Relaxed crystal structures

MgPtSn (F-43m), relaxed in PBEsol:
{"group": "F-43m", "cell": {"a": 6.279}, "sites": [["Mg", "4b", 0.5, 0.5, 0.5], ["Pt", "4c", 0.25, 0.25, 0.25], ["Sn", "4a", 0, 0, 0]]}
